Relaxed structures: I4/m Nb4N5(001) on Pm-3n V3Si(100)

1 cell of Nb4N5(001) on 2 of V3Si(100), with [010] along [011]; the film is strained by −3.7% and −3.7% in the plane and +1.9% along its normal. The learned potential PET-MAD placed the film on the substrate, for up to three pairs of terminations. DFT then relaxed up to 6 Å on each side of the interface, with the rest of the substrate held and the rest of the film rigid, and the same atoms of each slab alone.

The interface (30 N, 24 Nb, 10 Si and 30 V atoms), relaxed in r2SCAN+rVV10:
94
Lattice="4.6735 4.6735 0 -4.6735 4.6735 0 0 0 38.4" pbc="T T F"
Si 2.333 2.335 7.693
V -3.63 4.669 7.712
V -1.048 4.669 7.713
V 1.043 4.669 7.712
V 3.626 4.669 7.713
Si 2.333 7.008 7.693
V -0.002 2.336 8.675
V -0.002 7.01 8.675
V -2.339 3.516 9.96
V 2.335 3.516 9.96
Si -0.002 4.672 9.991
Si 4.671 4.672 9.991
V -2.341 5.828 9.963
V 2.332 5.828 9.963
V 0.001 2.336 11.087
V 0.001 7.009 11.087
Si -2.337 2.337 12.265
Si 2.337 2.337 12.265
V -3.505 4.673 12.265
V -1.168 4.673 12.265
V 1.168 4.673 12.265
V 3.505 4.673 12.265
V -0.001 7.011 13.439
V -0.001 2.338 13.479
Si 0.024 0.046 14.574
V -2.326 3.506 14.598
V 2.303 3.495 14.58
Si -0.023 4.629 14.58
V -2.346 5.841 14.597
V 2.368 5.853 14.581
V -0.001 7.013 15.646
V 0 2.339 15.989
V 3.469 4.638 16.772
V 1.207 4.715 16.784
Si -2.365 2.379 16.855
Si -2.31 6.971 16.851
V -1.076 4.537 17.344
V -3.606 4.812 17.34
V -0.002 7.005 17.746
V -0.021 2.332 18.853
N -0.901 4.136 19.443
Nb 3.703 4.232 19.448
N -3.798 5.208 19.442
Nb -2.803 3.209 19.494
Nb 0.94 5.115 19.478
Nb -1.896 6.137 19.496
N 1.719 3.2 19.702
N 2.928 6.143 19.709
N -0.015 7.014 19.723
N -2.85 3.329 21.722
N 3.678 4.175 21.722
N 0.969 5.173 21.726
N -1.85 6.017 21.722
N -0.011 2.336 21.755
Nb 1.883 3.19 21.877
Nb -0.86 4.209 21.855
Nb -3.842 5.135 21.858
Nb 2.769 6.159 21.878
Nb -2.853 3.19 23.897
Nb 3.8 4.173 23.904
Nb 0.849 5.17 23.905
Nb -1.848 6.156 23.896
N -0.013 7.009 23.949
N 1.8 3.305 24.032
N -0.985 4.16 23.989
N -3.713 5.186 23.992
N 2.85 6.041 24.03
N -0.011 2.334 26.133
Nb 1.825 3.2 26.149
N -2.855 3.303 26.126
Nb -0.874 4.175 26.144
N 3.692 4.166 26.125
Nb -3.824 5.167 26.149
N 0.952 5.185 26.125
N -1.842 6.042 26.122
Nb 2.821 6.147 26.139
Nb -2.872 3.221 28.304
N 1.779 3.259 28.333
N -0.94 4.125 28.331
Nb 3.775 4.15 28.301
N -3.761 5.218 28.335
Nb 0.873 5.189 28.303
Nb -1.83 6.121 28.301
N 2.87 6.08 28.33
N -0.011 7.006 28.267
Nb 1.913 3.203 30.33
Nb -0.884 4.26 30.328
Nb -3.815 5.074 30.334
Nb 2.733 6.133 30.329
N -2.804 3.313 30.52
N 3.676 4.214 30.521
N 0.97 5.127 30.519
N -1.894 6.02 30.519
N -0.012 2.333 30.783

The strained slab of I4/m Nb4N5(001) alone (30 N and 24 Nb atoms), relaxed in r2SCAN+rVV10:
54
Lattice="4.6735 4.6735 0 -4.6735 4.6735 0 0 0 25.6" pbc="T T F"
N -0.015 7.017 7.005
N 1.849 3.343 7.328
N -1.013 4.207 7.328
N -3.688 5.154 7.327
N 2.795 6.018 7.33
Nb -2.763 3.189 7.502
Nb 3.814 4.269 7.502
Nb 0.83 5.092 7.501
Nb -1.94 6.173 7.502
N -2.887 3.297 9.524
N 3.704 4.146 9.525
N 0.939 5.215 9.524
N -1.817 6.063 9.525
N -0.015 2.344 9.561
Nb 1.802 3.206 9.555
Nb -0.878 4.161 9.556
Nb -3.826 5.2 9.555
Nb 2.841 6.154 9.559
Nb -2.86 3.199 11.663
Nb 3.805 4.171 11.665
Nb 0.842 5.19 11.666
N 2.828 6.05 11.749
Nb -1.844 6.163 11.666
N -0.015 7.017 11.694
N 1.82 3.314 11.751
N -0.984 4.179 11.75
N -3.718 5.183 11.75
N -0.012 2.343 13.875
Nb 1.823 3.209 13.891
N -2.856 3.311 13.867
Nb -0.876 4.183 13.886
N 3.691 4.174 13.867
Nb -3.825 5.176 13.891
N 0.951 5.193 13.866
N -1.844 6.05 13.864
Nb 2.82 6.156 13.881
Nb -2.873 3.23 16.046
Nb 3.773 4.158 16.043
Nb 0.872 5.197 16.045
Nb -1.832 6.13 16.043
N -0.012 7.014 16.008
N 1.777 3.268 16.074
N -0.941 4.133 16.073
N -3.763 5.227 16.076
N 2.868 6.088 16.072
Nb 1.912 3.211 18.072
Nb -0.886 4.268 18.069
Nb -3.816 5.083 18.076
Nb 2.732 6.142 18.071
N -2.805 3.322 18.262
N 3.674 4.223 18.262
N 0.969 5.135 18.261
N -1.896 6.028 18.261
N -0.014 2.341 18.524

The interface (30 N, 24 Nb, 10 Si and 30 V atoms), relaxed in r2SCAN+rVV10:
94
Lattice="4.6735 4.6735 0 -4.6735 4.6735 0 0 0 38.4" pbc="T T F"
V -0.003 2.335 7.313
V -0.003 7.009 7.313
Si -0.001 0.001 8.403
V -2.337 3.453 8.444
V 2.337 3.453 8.444
Si -0.001 4.674 8.403
V -2.337 5.894 8.455
V 2.336 5.894 8.455
V 0.002 2.338 9.45
V 0.002 7.012 9.45
Si -2.336 2.34 10.75
Si 2.338 2.34 10.75
V -3.494 4.676 10.722
V -1.176 4.676 10.722
V 1.18 4.676 10.722
V 3.498 4.676 10.722
V 0.002 2.337 11.887
V 0.002 7.01 11.887
V 2.342 3.526 13.036
Si -4.671 4.674 13.023
Si 0.003 4.674 13.036
V -2.336 5.823 13.037
V -2.334 3.516 13.052
V 2.34 5.833 13.054
V -0.016 2.341 14.236
V 0.023 7.008 14.236
V -3.481 4.655 15.308
V 3.488 4.694 15.309
Si -2.333 7.011 15.309
V -1.147 4.641 15.363
V 1.153 4.708 15.363
Si -2.333 2.338 15.51
V -0.006 2.338 16.657
V 0.013 7.01 16.657
Si -4.67 4.674 17.389
V 2.233 3.476 17.579
Si 0.004 4.674 17.591
V -2.224 5.873 17.579
V -2.471 3.559 17.995
V 2.479 5.791 17.995
N -2.332 7.011 19.331
Nb 0.335 1.5 19.483
Nb -0.325 7.848 19.484
N -3.27 4.225 19.986
N 3.28 5.122 19.986
N -0.521 3.275 20.122
N 0.532 6.072 20.123
Nb 1.411 4.25 20.157
Nb -1.4 5.098 20.155
N 0.506 1.366 22.176
N -2.332 2.338 22.227
N 1.385 4.128 22.208
Nb -3.233 4.222 22.22
Nb 3.243 5.127 22.221
N -1.376 5.222 22.207
N -0.497 7.983 22.174
Nb -0.499 3.171 22.284
Nb 0.509 6.179 22.285
Nb 1.487 4.196 24.314
Nb -1.475 5.151 24.314
Nb 0.495 1.491 24.361
N -3.312 4.172 24.43
N 3.322 5.177 24.431
N -2.332 7.011 24.387
Nb -0.486 7.859 24.36
N -0.51 3.299 24.462
N 0.522 6.05 24.459
N 0.513 1.37 26.564
N -2.329 2.336 26.575
Nb -0.493 3.202 26.591
Nb -3.192 4.176 26.586
N 1.374 4.167 26.567
N -1.366 5.187 26.567
Nb 3.205 5.169 26.591
Nb 0.503 6.149 26.581
N -0.5 7.978 26.567
Nb 0.525 1.449 28.743
Nb 1.457 4.151 28.743
Nb -1.445 5.19 28.745
N -2.329 7.008 28.709
Nb -0.516 7.896 28.746
N -0.539 3.261 28.775
N -3.258 4.126 28.773
N 3.267 5.22 28.777
N 0.551 6.082 28.772
Nb -0.405 3.204 30.772
Nb -3.202 4.261 30.77
Nb 3.214 5.076 30.776
Nb 0.415 6.135 30.771
N 0.461 1.348 30.961
N 1.358 4.216 30.962
N -1.348 5.128 30.961
N -0.448 7.989 30.962
N -2.33 2.334 31.224

The slab of Pm-3n V3Si(100) alone (10 Si and 30 V atoms), relaxed in r2SCAN+rVV10:
40
Lattice="4.6735 4.6735 0 -4.6735 4.6735 0 0 0 24" pbc="T T F"
V -0.003 2.335 6.845
V -0.003 7.009 6.845
Si -0.001 0.001 7.936
Si -0.001 4.674 7.936
V -2.337 3.453 7.977
V 2.337 3.453 7.977
V -2.337 5.894 7.988
V 2.336 5.894 7.988
V 0.002 2.338 8.982
V 0.002 7.012 8.982
Si -2.336 2.34 10.283
Si 2.338 2.34 10.283
V -3.494 4.676 10.255
V -1.176 4.676 10.255
V 1.18 4.676 10.255
V 3.498 4.676 10.255
V 0.002 2.337 11.42
V 0.002 7.01 11.42
V -2.334 3.515 12.583
V 2.339 3.514 12.583
Si -4.671 4.674 12.581
Si 0.002 4.674 12.581
V -2.334 5.834 12.584
V 2.339 5.835 12.584
V 0.002 2.337 13.751
V 0.003 7.011 13.751
Si -2.334 2.34 14.873
V -3.517 4.675 14.897
V -1.152 4.675 14.897
V 1.161 4.675 14.897
V 3.518 4.675 14.897
Si -2.334 7.01 14.874
V 0.002 2.338 16.222
V 0.003 7.011 16.222
V -2.335 3.626 17.08
V 2.339 3.615 17.081
V -2.334 5.722 17.079
V 2.339 5.733 17.078
Si -0.001 0.001 17.236
Si 0.006 4.675 17.236
